Relaxed structures from a DFT study of these cases:
- tetrakis(dimethylamido)hafnium adsorbed on a full inhibitor layer of aniline (bound by aniline + OH* → C6H6N* + H2O; 3.6 per nm²) on wurtzite CoO(0001) with 5.7 bridging OH per nm² (a model of cobalt's native oxide)
- the reaction O-H* + Hf(NMe2)4 → O-Hf(NMe2)3* + HNMe2 (Hf(NMe2)4 = tetrakis(dimethylamido)hafnium) at a full inhibitor layer of aniline (bound by aniline + OH* → C6H6N* + H2O; 3.6 per nm²) on wurtzite CoO(0001) with 5.7 bridging OH per nm² (a model of cobalt's native oxide)
- the reaction [C6H5N]H* + Hf(NMe2)4 → [C6H5N]Hf(NMe2)3* + HNMe2 (Hf(NMe2)4 = tetrakis(dimethylamido)hafnium) at a full inhibitor layer of aniline (bound by aniline + OH* → C6H6N* + H2O; 3.6 per nm²) on wurtzite CoO(0001) with 5.7 bridging OH per nm² (a model of cobalt's native oxide)
- tetrakis(dimethylamido)hafnium adsorbed on a full inhibitor layer of aniline (bound by aniline + OH* → C6H6N* + H2O; 3.6 per nm²), less one molecule per cell, on wurtzite CoO(0001) with 5.7 bridging OH per nm² (a model of cobalt's native oxide)
- the reaction [C6H6N]* + Hf(NMe2)4 → NMe2* + [C6H6N]Hf(NMe2)3 (Hf(NMe2)4 = tetrakis(dimethylamido)hafnium) at a full inhibitor layer of aniline (bound by aniline + OH* → C6H6N* + H2O; 3.6 per nm²), less one molecule per cell, on wurtzite CoO(0001) with 5.7 bridging OH per nm² (a model of cobalt's native oxide)
- the reaction O-H* + Hf(NMe2)4 → O-Hf(NMe2)3* + HNMe2 (Hf(NMe2)4 = tetrakis(dimethylamido)hafnium) at a full inhibitor layer of aniline (bound by aniline + OH* → C6H6N* + H2O; 3.6 per nm²), less one molecule per cell, on wurtzite CoO(0001) with 5.7 bridging OH per nm² (a model of cobalt's native oxide)

They can include metastable forms and reference structures, such as a clean host or a free molecule. Learned potentials proposed many of the starting structures, and made any amorphous part.

A slab (C36Co48H58HfN8O51), relaxed in r2SCAN+rVV10 with the first 40 atoms held:
202
Lattice="12.7368 0 0 -6.3684 11.0304 0 0 0 30" pbc="T T F"
H 1.754 0.906 6
H 8.122 0.905 6.001
H 0.161 3.662 6
H 6.529 3.664 6.001
H -1.429 6.42 6.001
H 4.937 6.42 6
H -3.023 9.176 6.001
H 3.343 9.177 6.001
O 1.616 0.841 6.953
O 7.983 0.842 6.953
O 4.662 0.851 7.036
O 11.029 0.853 7.035
O 0.023 3.599 6.952
O 3.07 3.609 7.035
O 6.391 3.6 6.953
O 9.437 3.61 7.036
O -1.568 6.356 6.953
O 1.477 6.366 7.035
O 4.799 6.357 6.953
O 7.845 6.368 7.035
O -3.161 9.113 6.953
O -0.115 9.124 7.035
O 3.206 9.114 6.953
O 6.253 9.125 7.036
Co -0.131 1.685 7.573
Co 6.237 1.686 7.574
Co -1.722 4.443 7.574
Co 4.645 4.444 7.575
Co -3.314 7.199 7.574
Co 3.053 7.201 7.575
Co -4.906 9.958 7.574
Co 1.461 9.959 7.574
Co 3.227 1.888 7.74
Co 9.595 1.89 7.74
Co 1.635 4.645 7.739
Co 8.002 4.647 7.74
Co 0.044 7.403 7.741
Co 6.411 7.405 7.74
Co -1.549 10.16 7.74
Co 4.818 10.162 7.739
O -0.094 1.833 9.542
O 6.352 1.837 9.497
O 4.693 4.57 9.526
O -3.207 7.362 9.547
O 3.2 7.382 9.492
O 1.481 10.024 9.516
O -4.706 10.174 9.501
O -1.66 4.578 9.563
O 3.225 1.877 9.701
O 9.556 1.871 9.692
O 1.587 4.558 9.709
O 7.939 4.63 9.687
O -0.027 7.302 9.696
O 6.364 7.401 9.671
O -1.58 10.095 9.698
O 4.771 10.155 9.685
Co 7.933 0.865 10.045
Co 1.546 0.981 10.144
Co 6.302 3.676 10.133
Co 3.132 9.21 10.132
Co -0.07 3.658 10.242
Co 4.754 6.415 10.153
Co 6.436 9.282 10.227
Co 4.81 0.917 10.326
Co -1.666 6.409 10.279
Co 1.641 6.447 10.25
Co 7.955 6.485 10.343
Co -3.201 9.184 10.283
Co 11.113 0.945 10.437
Co 3.184 3.694 10.449
Co 9.501 3.702 10.395
Co -0.045 9.13 10.407
O 7.994 0.672 11.942
O 6.336 3.53 12.05
O 1.561 1.112 12.071
O 4.85 6.278 12.055
O 3.108 9.229 12.058
O -0.034 3.64 12.204
O -1.62 6.365 12.241
O 1.851 6.538 12.175
O -3.147 9.146 12.224
O 6.572 9.434 12.152
O 4.908 0.924 12.272
O 7.847 6.523 12.295
O 10.986 0.889 12.416
O 9.35 3.688 12.393
O -0.147 8.998 12.401
O 3.192 3.714 12.49
Co 6.587 1.763 12.71
Co 6.233 7.564 12.728
Co 1.505 9.965 12.707
Co 3.226 1.801 12.836
Co -1.684 4.531 12.754
Co 3.454 7.46 12.786
Co 4.773 9.988 12.831
Co -4.616 10.332 12.807
Co 9.321 1.758 12.937
Co 4.931 4.566 12.936
Co 1.525 4.705 12.862
Co 7.698 4.659 12.916
Co 0.087 7.089 12.9
Co -0.013 1.803 12.954
Co -3.242 7.337 12.98
Co -1.65 10.097 13.091
O 4.839 8.312 13.858
O 3.135 0.169 14.062
H -1.085 3.661 14.273
N 7.867 1.704 14.366
N 6.279 5.052 14.396
N 0.697 5.738 14.401
H 6.39 6.06 14.536
H 7.533 8.608 14.667
C 7.426 0.447 14.821
N -0.206 1.389 14.805
H 3.013 10.555 14.789
H 1.965 2.912 14.869
H 1.467 6.225 14.859
N -2.928 7.261 14.852
C 1.943 10.38 14.865
H 2.819 0.146 14.975
H 11.712 0.835 15.047
H 7.591 2.433 15.022
C -1.23 4.4 15.079
C 6.077 0.209 15.171
H 5.38 1.035 15.16
H -2.193 6.659 15.205
C 1.485 9.103 15.244
H 4.791 3.044 15.282
H 2.222 8.31 15.327
C -0.171 5.275 15.388
H 4.612 8.654 15.465
C -0.728 9.976 15.549
C -4.668 8.752 15.606
C 0.158 8.898 15.582
C 6.319 4.488 15.69
H 9.768 3.357 15.769
C -3.494 8.008 15.845
C 0.428 1.835 15.935
C 1.581 2.641 15.854
H -0.196 7.926 15.896
H -1.753 9.832 15.873
C 5.498 3.409 16.027
C -2.181 4.056 16.037
H 6.651 10.165 16.325
H 7.803 5.856 16.44
O 4.36 8.986 16.361
C -5.177 9.626 16.552
H 9.585 0.971 16.697
C 7.163 5.013 16.681
C -0.04 5.684 16.723
H 3.048 3.801 16.887
C 2.191 3.146 16.991
H 0.82 6.288 17.004
C -2.93 8.112 17.137
C -0.055 1.548 17.229
H 11.799 0.925 17.334
C 5.527 2.853 17.301
C -2.078 4.537 17.331
H -2.051 7.525 17.368
H 4.868 2.024 17.537
H 8.124 1.309 17.643
C 9.206 1.119 17.71
C -0.968 5.303 17.676
C -4.554 9.781 17.787
C 7.163 4.477 17.959
H 9.674 2.031 18.106
H 9.923 4.269 18.076
H 5.554 6.995 18.144
C -3.444 8.993 18.076
Hf 3.81 9.132 18.193
C 1.703 2.845 18.258
C 6.354 3.389 18.279
C 0.572 2.038 18.36
H 0.108 7.798 18.524
H 0.779 9.428 18.534
H -4.952 10.477 18.513
N 3.131 11.006 18.537
H 7.795 4.925 18.718
H -0.83 5.618 18.705
N 2.225 7.911 18.717
H 1.697 5.862 18.946
H 7.049 7.531 18.9
C 0.895 8.43 18.964
H -2.963 9.067 19.046
H 2.187 3.241 19.143
H 3.41 6.222 19.143
C 5.972 7.393 19.078
H 0.165 1.79 19.336
H 6.363 2.972 19.278
C 2.405 6.61 19.331
N 5.322 8.634 19.451
H 5.847 6.613 19.845
C 9.069 0.171 19.908
H 7.993 0.392 19.97
H 0.677 8.498 20.044
H 9.609 0.997 20.394
H 2.266 6.651 20.424
H 6.968 9.402 20.525
H 2.877 10.297 20.508
C 5.889 9.216 20.641
H 5.41 10.171 20.87
H 5.768 8.558 21.516

A slab (C30Co48H41N5O51), relaxed in r2SCAN+rVV10 with the first 40 atoms held:
175
Lattice="12.7368 0 0 -6.3684 11.0304 0 0 0 27.5" pbc="T T F"
H 1.754 0.906 6
H 8.122 0.905 6.001
H 0.161 3.662 6
H 6.529 3.664 6.001
H -1.429 6.42 6.001
H 4.937 6.42 6
H -3.023 9.176 6.001
H 3.343 9.177 6.001
O 1.616 0.841 6.953
O 7.983 0.842 6.953
O 4.662 0.851 7.036
O 11.029 0.853 7.035
O 0.023 3.599 6.952
O 3.07 3.609 7.035
O 6.391 3.6 6.953
O 9.437 3.61 7.036
O -1.568 6.356 6.953
O 1.477 6.366 7.035
O 4.799 6.357 6.953
O 7.845 6.368 7.035
O -3.161 9.113 6.953
O -0.115 9.124 7.035
O 3.206 9.114 6.953
O 6.253 9.125 7.036
Co -0.131 1.685 7.573
Co 6.237 1.686 7.574
Co -1.722 4.443 7.574
Co 4.645 4.444 7.574
Co -3.314 7.199 7.574
Co 3.053 7.201 7.574
Co -4.906 9.958 7.574
Co 1.461 9.959 7.574
Co 3.227 1.888 7.74
Co 9.595 1.89 7.74
Co 1.635 4.645 7.739
Co 8.002 4.647 7.74
Co 0.044 7.403 7.741
Co 6.411 7.405 7.739
Co -1.549 10.16 7.74
Co 4.818 10.162 7.739
O -0.058 1.833 9.543
O 6.36 1.89 9.499
O 4.695 4.513 9.541
O 3.218 7.347 9.481
O -3.179 7.372 9.53
O 1.504 10.046 9.524
O -4.782 10.148 9.521
O -1.653 4.573 9.56
O 3.15 1.823 9.7
O 9.512 1.861 9.671
O 1.563 4.549 9.693
O 7.948 4.614 9.696
O -0.021 7.347 9.701
O 6.36 7.404 9.68
O -1.561 10.09 9.7
O 4.789 10.152 9.666
Co 7.906 0.88 10.115
Co 4.768 6.371 10.115
Co 3.161 9.197 10.09
Co 4.807 0.941 10.245
Co 6.321 3.688 10.244
Co 1.63 6.436 10.192
Co -3.229 9.211 10.227
Co 1.505 0.92 10.269
Co -0.076 3.641 10.26
Co -1.644 6.406 10.255
Co 7.977 6.482 10.277
Co 6.392 9.276 10.339
Co 11.098 0.959 10.372
Co 3.142 3.647 10.41
Co 9.518 3.673 10.404
Co -0.007 9.168 10.446
O 7.87 0.673 12.01
O 4.87 6.224 12.04
O 3.23 9.083 11.986
O 1.811 6.479 12.116
O 1.497 0.952 12.227
O 4.909 1.002 12.184
O -0.032 3.62 12.226
O 6.377 3.671 12.19
O -1.574 6.362 12.219
O 7.935 6.559 12.235
O -3.213 9.207 12.155
O 10.955 0.93 12.279
O 6.424 9.369 12.281
O 3.05 3.625 12.432
O 9.41 3.597 12.37
O -0.056 9.077 12.482
Co 3.41 7.337 12.699
Co 6.267 7.448 12.678
Co 3.179 1.724 12.825
Co 6.54 1.823 12.811
Co -1.675 4.512 12.762
Co 4.764 4.503 12.845
Co 1.687 9.941 12.755
Co 1.468 4.703 12.906
Co 7.889 4.73 12.922
Co 0.112 7.15 12.869
Co -3.149 7.398 12.879
Co -1.675 10.174 12.873
Co -0.112 1.776 12.957
Co 4.697 10.083 12.996
Co 9.253 1.641 13.082
Co -4.707 10.199 13.096
O 4.776 8.092 13.974
O 3.367 0.147 14.081
O 3.058 10.687 14.082
H -1.006 3.797 14.406
N 0.718 5.873 14.409
H 7.456 8.271 14.365
N 7.68 2.091 14.462
H 0.218 10.688 14.584
H 7.777 3.07 14.744
H 5.498 3.356 14.651
N -2.742 7.749 14.719
H 11.109 1.058 14.82
N -0.687 1.442 14.753
N 7.496 5.145 14.811
H 1.494 6.362 14.855
H 4.835 7.814 14.897
H 3.298 0.09 15.041
C 5.21 4.346 15.01
H 2.865 10.597 15.021
C -1.25 4.629 15.089
C -4.817 8.888 15.135
H 8.141 5.822 15.214
H -1.904 7.42 15.183
H 1.745 2.262 15.27
H 3.162 3.774 15.314
C 6.27 5.253 15.362
C -0.259 5.59 15.359
C 6.918 0.042 15.548
C -3.49 8.543 15.518
C 7.464 1.332 15.616
C 3.924 4.507 15.557
H 9.717 3.641 15.738
H 6.07 9.841 15.674
C -0.213 1.776 15.991
C -2.306 4.422 15.968
C 7.095 9.649 15.975
C 1.107 2.233 16.153
C 5.95 6.253 16.323
C 3.625 5.548 16.415
C -0.334 6.273 16.583
H 0.018 9.276 16.562
H 6.74 6.918 16.657
C -3.028 9.068 16.748
C 0.418 10.277 16.674
H 2.631 5.646 16.836
C 4.671 6.394 16.821
H 0.443 6.989 16.834
C 7.785 1.821 16.894
H 10.693 1.352 17.05
H 8.162 2.834 16.99
C 11.721 1.692 17.148
C -2.409 5.157 17.139
H -2.02 8.837 17.067
C -5.162 10.143 17.173
C 1.599 2.588 17.398
H 2.627 2.92 17.494
C -1.39 6.052 17.457
H 4.477 7.176 17.549
C -3.847 9.842 17.545
H 9.503 4.998 17.823
H -5.783 10.757 17.808
C 0.781 10.76 17.927
C 7.63 1.032 18.025
C -0.521 2.06 18.388
H -1.425 6.594 18.395
C 0.791 2.508 18.531
H -3.46 10.228 18.482
H 0.677 10.143 18.81
H 7.891 1.44 18.994
H 11.569 1.995 19.257
H 1.176 2.789 19.503

A slab (C38Co48H65HfN9O51), relaxed in r2SCAN+rVV10 with the first 40 atoms held:
212
Lattice="12.7368 0 0 -6.3684 11.0304 0 0 0 30" pbc="T T F"
H 1.754 0.906 6
H 8.122 0.905 6.001
H 0.161 3.662 6
H 6.529 3.664 6.001
H -1.429 6.42 6.001
H 4.937 6.42 6
H -3.023 9.176 6.001
H 3.343 9.177 6.001
O 1.616 0.841 6.953
O 7.983 0.842 6.953
O 4.662 0.851 7.036
O 11.029 0.853 7.035
O 0.023 3.599 6.952
O 3.07 3.609 7.035
O 6.391 3.6 6.953
O 9.437 3.61 7.036
O -1.568 6.356 6.953
O 1.477 6.366 7.035
O 4.799 6.357 6.953
O 7.845 6.368 7.035
O -3.161 9.113 6.953
O -0.115 9.124 7.035
O 3.206 9.114 6.953
O 6.253 9.125 7.036
Co -0.131 1.685 7.573
Co 6.237 1.686 7.574
Co -1.722 4.443 7.574
Co 4.645 4.444 7.575
Co -3.314 7.199 7.574
Co 3.053 7.201 7.575
Co -4.906 9.958 7.574
Co 1.461 9.959 7.574
Co 3.227 1.888 7.74
Co 9.595 1.89 7.74
Co 1.635 4.645 7.739
Co 8.002 4.647 7.74
Co 0.044 7.403 7.741
Co 6.411 7.405 7.74
Co -1.549 10.16 7.74
Co 4.818 10.162 7.739
O 6.357 1.915 9.504
O -3.219 7.339 9.54
O 3.254 7.363 9.469
O 1.507 10.06 9.511
O -4.78 10.166 9.516
O -0.067 1.861 9.556
O -1.666 4.539 9.551
O 4.713 4.499 9.552
O 3.141 1.84 9.699
O 9.521 1.85 9.681
O 1.549 4.54 9.694
O 7.926 4.607 9.714
O -0.029 7.36 9.682
O 6.405 7.395 9.691
O -1.573 10.096 9.689
O 4.821 10.176 9.668
Co 7.895 0.893 10.104
Co 1.637 6.445 10.12
Co 4.799 6.365 10.092
Co 3.177 9.227 10.055
Co 4.803 0.953 10.219
Co -1.646 6.388 10.179
Co -3.236 9.198 10.188
Co 1.496 0.937 10.262
Co -0.082 3.654 10.303
Co 6.324 3.684 10.341
Co 6.409 9.269 10.339
Co 11.106 0.97 10.409
Co 3.141 3.664 10.419
Co 9.479 3.658 10.414
Co 7.97 6.442 10.385
Co -0.006 9.185 10.418
O 3.238 9.144 11.942
O 7.859 0.66 11.991
O 4.911 6.213 12.019
O 1.825 6.51 12.019
O -1.477 6.245 12.128
O -3.196 9.143 12.111
O 1.489 0.967 12.219
O 4.89 0.991 12.155
O 11.011 0.97 12.333
O 6.4 3.635 12.299
O 0.028 3.678 12.315
O 6.463 9.358 12.281
O 9.364 3.563 12.436
O 3.044 3.657 12.443
O 7.939 6.449 12.371
O -0.057 9.093 12.43
Co -1.706 4.394 12.547
Co 3.442 7.371 12.555
Co -3.06 7.29 12.732
Co 6.29 7.433 12.703
Co 3.177 1.747 12.789
Co 0.104 7.179 12.825
Co 1.669 9.945 12.757
Co -1.675 10.156 12.837
Co 6.515 1.748 12.871
Co 4.77 4.505 12.863
Co -0.069 1.83 13.03
Co 1.508 4.806 12.973
Co 4.722 10.103 12.994
Co -4.659 10.19 13.024
Co 9.242 1.6 13.081
Co 7.851 4.664 13.262
O 4.765 8.153 13.885
O 3.369 0.151 14.027
O 3.053 10.63 14.058
H 1.841 6.814 14.253
H 7.786 8.033 14.266
N 1.006 6.226 14.372
N 7.675 1.909 14.476
N -2.372 7.682 14.481
H 7.68 2.898 14.801
H 5.273 3.24 14.76
H 4.736 7.861 14.804
N -0.508 1.457 14.866
H -1.459 7.472 14.877
H 3.229 0.081 14.98
H 11.267 1.154 15.001
C 5.054 4.285 15.001
C -4.486 8.697 14.995
H 2.916 10.68 15.011
H -1.639 5.114 15.133
H 2.02 2.096 15.171
H 9.681 4.043 15.202
N 7.474 4.747 15.224
H 5.806 0.137 15.342
C 6.181 5.119 15.332
C -3.112 8.487 15.281
H 2.989 3.881 15.459
C 3.806 4.583 15.573
H 6.392 9.566 15.64
C 7.689 1.135 15.653
C -2.329 4.588 15.804
C 0.784 6.259 15.764
H 0.445 4.162 15.923
H 1.131 8.381 15.932
C -5.285 9.456 15.854
C 6.657 0.257 16.011
H -3.482 6.183 16.015
C 5.894 6.36 15.989
C 0.13 1.613 16.062
C 1.493 1.959 16.115
H 6.72 7.056 16.106
H 9.558 1.965 16.281
H -1.748 3.88 16.389
C 3.619 5.705 16.354
C -2.578 9.126 16.412
C 0.562 5.084 16.474
C 4.65 6.614 16.533
C 0.961 7.454 16.476
C 8.757 1.287 16.554
H -1.531 8.957 16.617
N -3.055 5.526 16.67
H 2.705 5.846 16.892
C -4.736 10.035 16.982
H 5.077 2.369 17.087
H -1.38 6.767 17.091
H 4.475 7.495 17.142
H 11.181 1.144 17.304
C -0.516 1.434 17.305
C 2.161 2.097 17.317
H 3.209 2.361 17.311
C -3.378 9.868 17.253
C 0.296 10.675 17.258
Hf 7.593 4.93 17.588
C -2.223 6.303 17.596
H -0.544 10.074 17.57
H 6.711 2.223 17.713
H -5.351 10.603 17.657
C 8.777 0.629 17.774
C 5.725 2.631 17.937
C 0.602 5.074 17.86
C 1.014 7.437 17.865
H 6.272 8.053 17.874
H -2.85 7.071 18.041
H -2.953 10.333 18.138
C 1.346 10.855 18.147
H 10.614 3.588 18.16
N 5.821 4.047 18.177
H 0.464 4.14 18.386
H -1.842 5.663 18.382
H 1.208 8.357 18.397
H 9.601 0.775 18.46
C 0.159 1.571 18.508
C 1.513 1.896 18.533
C 0.856 6.246 18.564
H 3.77 4.288 18.676
H 5.35 2.085 18.817
N 7.511 6.606 18.798
C 6.654 7.774 18.85
N 8.637 3.716 18.916
C 4.775 4.534 19.044
C 10.047 3.456 19.076
H 4.829 5.619 19.148
H 1.324 10.398 19.129
H 7.209 8.643 19.227
H -0.379 1.413 19.438
H 10.218 2.425 19.414
H 2.047 2.008 19.469
H 5.8 7.622 19.531
H 0.919 6.233 19.645
H -2.232 4.096 19.854
C 7.99 3.204 20.116
H 6.93 3.437 20.135
H 4.859 4.098 20.056
H 8.939 5.743 20.11
C 8.223 6.559 20.075
H 8.113 2.111 20.193
H -3.97 7.501 20.244
H 7.524 6.439 20.917
H 8.448 3.635 21.021

A slab (C36Co48H58HfN8O51), relaxed in r2SCAN+rVV10 with the first 40 atoms held:
202
Lattice="12.7368 0 0 -6.3684 11.0304 0 0 0 30" pbc="T T F"
H 1.754 0.906 6
H 8.122 0.905 6.001
H 0.161 3.662 6
H 6.529 3.664 6.001
H -1.429 6.42 6.001
H 4.937 6.42 6
H -3.023 9.176 6.001
H 3.343 9.177 6.001
O 1.616 0.841 6.953
O 7.983 0.842 6.953
O 4.662 0.851 7.036
O 11.029 0.853 7.035
O 0.023 3.599 6.952
O 3.07 3.609 7.035
O 6.391 3.6 6.953
O 9.437 3.61 7.036
O -1.568 6.356 6.953
O 1.477 6.366 7.035
O 4.799 6.357 6.953
O 7.845 6.368 7.035
O -3.161 9.113 6.953
O -0.115 9.124 7.035
O 3.206 9.114 6.953
O 6.253 9.125 7.036
Co -0.131 1.685 7.573
Co 6.237 1.686 7.574
Co -1.722 4.443 7.574
Co 4.645 4.444 7.575
Co -3.314 7.199 7.574
Co 3.053 7.201 7.575
Co -4.906 9.958 7.574
Co 1.461 9.959 7.574
Co 3.227 1.888 7.74
Co 9.595 1.89 7.74
Co 1.635 4.645 7.739
Co 8.002 4.647 7.74
Co 0.044 7.403 7.741
Co 6.411 7.405 7.74
Co -1.549 10.16 7.74
Co 4.818 10.162 7.739
O -0.085 1.873 9.544
O 6.341 1.906 9.507
O -1.664 4.549 9.55
O 4.693 4.527 9.548
O -3.198 7.321 9.536
O 3.238 7.356 9.476
O 1.502 10.044 9.515
O -4.759 10.144 9.523
O 3.161 1.838 9.694
O 9.495 1.858 9.676
O 1.537 4.546 9.698
O 7.939 4.614 9.704
O -0.035 7.353 9.687
O 6.384 7.395 9.691
O -1.562 10.099 9.704
O 4.83 10.168 9.667
Co 7.884 0.879 10.102
Co 4.782 6.38 10.14
Co 3.181 9.222 10.058
Co 1.492 0.947 10.19
Co -1.637 6.384 10.236
Co 1.625 6.449 10.156
Co -3.206 9.162 10.186
Co 4.802 0.948 10.265
Co -0.095 3.659 10.321
Co 6.315 3.703 10.277
Co 6.409 9.258 10.341
Co 11.087 0.972 10.381
Co 3.13 3.666 10.401
Co 9.488 3.666 10.409
Co 7.966 6.457 10.362
Co -0.002 9.165 10.443
O 3.249 9.155 11.943
O 7.831 0.651 11.991
O 1.475 1.024 12.137
O 4.902 6.246 12.072
O 1.796 6.535 12.059
O -3.157 9.058 12.128
O 4.883 1.006 12.217
O 6.387 3.714 12.223
O -1.492 6.243 12.183
O 10.968 0.967 12.292
O 0 3.659 12.34
O 7.94 6.519 12.326
O 6.472 9.348 12.297
O 3.029 3.644 12.42
O 9.341 3.575 12.435
Co -1.736 4.388 12.544
O -0.072 9.066 12.465
Co 3.423 7.394 12.585
Co 3.152 1.743 12.802
Co 6.542 1.859 12.785
Co 4.733 4.506 12.842
Co 6.31 7.446 12.788
Co 1.662 9.93 12.752
Co -1.674 10.139 12.817
Co -4.624 10.212 12.756
Co -3.092 7.269 12.928
Co -0.105 1.792 13.012
Co 1.506 4.792 12.96
Co 0.081 7.149 12.951
Co 4.732 10.115 13.036
Co 9.231 1.596 13.076
Co 7.835 4.739 13.178
O 4.761 8.181 13.925
O 3.207 0.023 13.989
O 3.036 10.617 14.052
N 7.707 1.962 14.439
N 1.056 6.113 14.428
H 1.865 6.741 14.391
H 5.497 3.147 14.624
H 5.518 0.476 14.692
N -0.56 1.055 14.737
N -2.435 7.035 14.685
H 11.19 0.817 14.808
H -1.735 6.318 14.848
H 7.838 2.876 14.88
H 4.692 7.942 14.855
H -3.302 10.911 14.935
C 5.049 4.084 14.96
N 7.288 5.144 15.022
H -4.448 8.728 14.969
H 2.842 10.653 14.997
C 5.952 5.167 15.235
H 1.836 1.906 15.296
H 9.51 4.11 15.278
C 6.264 0.27 15.456
C 7.446 1.015 15.456
H 3.263 3.094 15.595
H 0.108 3.915 15.558
C 3.859 3.991 15.7
C 0.792 5.929 15.796
C -2.814 7.63 15.853
C -3.85 8.586 15.871
C 0.009 1.054 15.984
C 5.42 6.25 16.023
H 6.05 7.135 16.12
C 1.312 1.546 16.177
H 10.517 2.949 16.167
C 10.02 3.93 16.229
H -1.923 4.67 16.31
C 0.324 4.708 16.268
H 1.444 7.902 16.355
C 8.352 0.802 16.506
H 9.259 1.393 16.531
H -1.333 9.858 16.464
C -0.395 10.401 16.473
C 3.483 4.949 16.618
C 1.097 6.939 16.719
C 4.254 6.103 16.752
H 11.073 0.161 17.014
C -4.089 9.359 16.994
H -4.883 10.091 16.973
C 12.068 0.582 17.129
H -1.431 6.58 17.124
C -2.175 7.361 17.082
H 2.619 4.795 17.242
Hf 7.476 5.239 17.22
H 6.7 2.297 17.319
N 9.089 3.995 17.337
C 1.893 1.599 17.432
H 2.898 1.993 17.544
H 3.954 6.872 17.456
C 0.501 10.219 17.519
C 1.696 10.933 17.525
C 0.189 4.483 17.633
H 5.005 2.405 17.805
H 6.038 8.29 17.829
H -0.161 3.517 17.975
C 6.038 2.648 18.102
C 0.98 6.706 18.079
C -2.416 8.144 18.198
C -3.34 9.181 18.155
H 10.031 2.394 18.343
N 6.211 4.063 18.325
H 0.256 9.536 18.321
H 2.401 10.812 18.342
C -0.085 0.644 18.386
C 9.598 3.384 18.548
C 0.526 5.473 18.547
C 1.198 1.159 18.556
N 7.314 6.779 18.561
H 1.242 7.489 18.782
C 6.46 7.922 18.766
H 6.253 2.065 19.011
H 10.39 3.979 19.028
H -3.519 9.809 19.019
H -1.864 7.939 19.11
H 12.097 0.282 19.246
H 4.284 4.198 19.179
H 7.008 8.76 19.214
H 8.785 3.255 19.268
C 5.326 4.484 19.391
H 5.624 7.687 19.45
H 1.651 1.21 19.538
H 5.354 5.562 19.533
H 0.438 5.287 19.61
H 8.657 5.581 19.671
C 7.995 6.444 19.8
H -4.114 7.276 20.146
H 5.597 4.003 20.345
H 7.284 6.201 20.606
